Relaxed structures: P-3m1 SrMg2As2(0001) on Fm-3m Cs2SnCl6(111)

3 cells of SrMg2As2(0001) on 1 of Cs2SnCl6(111), with [01-10] along [10-1]; the film is strained by −4.6% and −4.6% in the plane and +2.8% along its normal. The learned potential PET-MAD placed the film on the substrate, for up to three pairs of terminations. DFT then relaxed up to 6 Å on each side of the interface, with the rest of the substrate held and the rest of the film rigid, and the same atoms of each slab alone.

The interface (18 As, 24 Cl, 8 Cs, 18 Mg, 4 Sn and 9 Sr atoms), relaxed in r2SCAN+rVV10:
81
Lattice="7.2744 0 0 -3.6372 6.2998 0 0 0 57.6" pbc="T T F"
Cl 1.733 1.007 6.711
Cl 5.534 1.004 6.714
Cs -0.001 4.2 6.697
Cl 3.634 4.295 6.709
Sn 7.271 0.001 8.111
Cl -0.002 1.998 9.544
Cl -1.909 5.303 9.543
Cl 1.906 5.302 9.544
Cs 3.64 2.105 9.644
Cs 0 0 12.615
Cl 3.637 0.098 12.685
Cl 1.904 3.101 12.685
Cl 5.371 3.101 12.685
Sn 3.637 2.1 14.1
Cl 1.904 1.099 15.516
Cl 5.371 1.099 15.516
Cl 3.637 4.102 15.516
Cs 0 4.2 15.585
Cs 3.637 2.1 18.555
Cl 0 2.198 18.624
Cl -1.734 5.201 18.624
Cl 1.734 5.201 18.624
Sn 0 4.2 20.04
Cs 0 0 21.524
Cl -1.734 3.199 21.455
Cl 1.734 3.199 21.455
Cl 0 6.202 21.455
Cl 1.795 0.957 24.518
Cl 5.516 1.082 24.517
Cs -0.013 4.195 24.474
Cl 3.55 4.239 24.515
Sn 3.618 6.292 25.989
Cs 3.616 2.091 27.045
Cl 0.208 2.164 27.712
Cl -1.894 5.004 27.715
Cl 1.619 5.403 27.706
Mg 1.032 2.064 30.011
Mg -2.387 4.316 30.011
Mg 1.272 6.149 30.009
As 3.616 2.086 30.797
As -0.022 4.184 31.142
As 3.612 6.285 31.163
Sr 2.425 0.023 33.003
Sr 5.995 2.087 33.005
Sr 2.423 4.146 33.005
As 1.186 2.084 35.048
As 4.828 4.187 35.048
As 1.19 6.282 35.048
Mg 3.614 2.085 35.888
Mg -0.023 4.185 35.888
Mg 3.614 6.285 35.888
Mg 1.188 2.085 37.784
Mg 4.825 4.185 37.784
Mg 1.188 6.285 37.784
As 3.614 2.085 38.635
As -0.023 4.185 38.635
As 3.614 6.285 38.635
Sr 6.039 2.085 40.632
Sr 2.402 4.185 40.632
Sr -1.235 6.285 40.632
As 1.19 2.086 42.629
As 4.827 4.186 42.629
As 1.19 6.286 42.629
Mg 3.614 2.085 43.48
Mg -0.023 4.185 43.48
Mg 3.614 6.285 43.48
Mg 1.188 2.085 45.375
Mg 4.825 4.185 45.375
Mg 1.188 6.285 45.375
As 3.614 2.085 46.227
As -0.023 4.185 46.227
As 3.614 6.285 46.227
Sr 6.039 2.088 48.209
Sr 2.402 4.188 48.209
Sr -1.235 6.287 48.209
As 1.186 2.085 50.258
As 4.823 4.185 50.258
As 1.186 6.285 50.258
Mg 3.609 2.085 50.969
Mg -0.028 4.185 50.969
Mg 3.609 6.285 50.969

The strained slab of P-3m1 SrMg2As2(0001) alone (18 As, 18 Mg and 9 Sr atoms), relaxed in r2SCAN+rVV10:
45
Lattice="7.2744 0 0 -3.6372 6.2998 0 0 0 34.56" pbc="T T F"
Mg 1.185 2.08 6.944
Mg 4.822 4.18 6.943
Mg 1.185 6.28 6.944
As 3.611 2.079 7.656
As -0.027 4.179 7.655
As 3.611 6.278 7.655
Sr 6.036 2.079 9.703
Sr 2.398 4.18 9.703
Sr -1.239 6.279 9.703
As 1.186 2.08 11.684
As 4.823 4.18 11.684
As 1.186 6.28 11.684
Mg 3.611 2.08 12.536
Mg -0.027 4.18 12.536
Mg 3.611 6.28 12.536
Mg 1.185 2.08 14.432
Mg 4.822 4.18 14.432
Mg 1.185 6.28 14.432
As 3.61 2.081 15.283
As -0.027 4.181 15.283
As 3.61 6.281 15.283
Sr 6.036 2.081 17.28
Sr 2.399 4.181 17.28
Sr -1.239 6.281 17.28
As 1.186 2.081 19.277
As 4.824 4.181 19.277
As 1.186 6.281 19.277
Mg 3.611 2.08 20.128
Mg -0.027 4.18 20.128
Mg 3.611 6.28 20.128
Mg 1.185 2.08 22.023
Mg 4.822 4.18 22.023
Mg 1.185 6.28 22.023
As 3.61 2.081 22.875
As -0.027 4.181 22.875
As 3.61 6.281 22.875
Sr 6.036 2.083 24.857
Sr 2.399 4.183 24.857
Sr -1.239 6.283 24.857
As 1.182 2.08 26.906
As 4.819 4.18 26.906
As 1.182 6.28 26.906
Mg 3.606 2.081 27.617
Mg -0.032 4.181 27.617
Mg 3.605 6.281 27.617
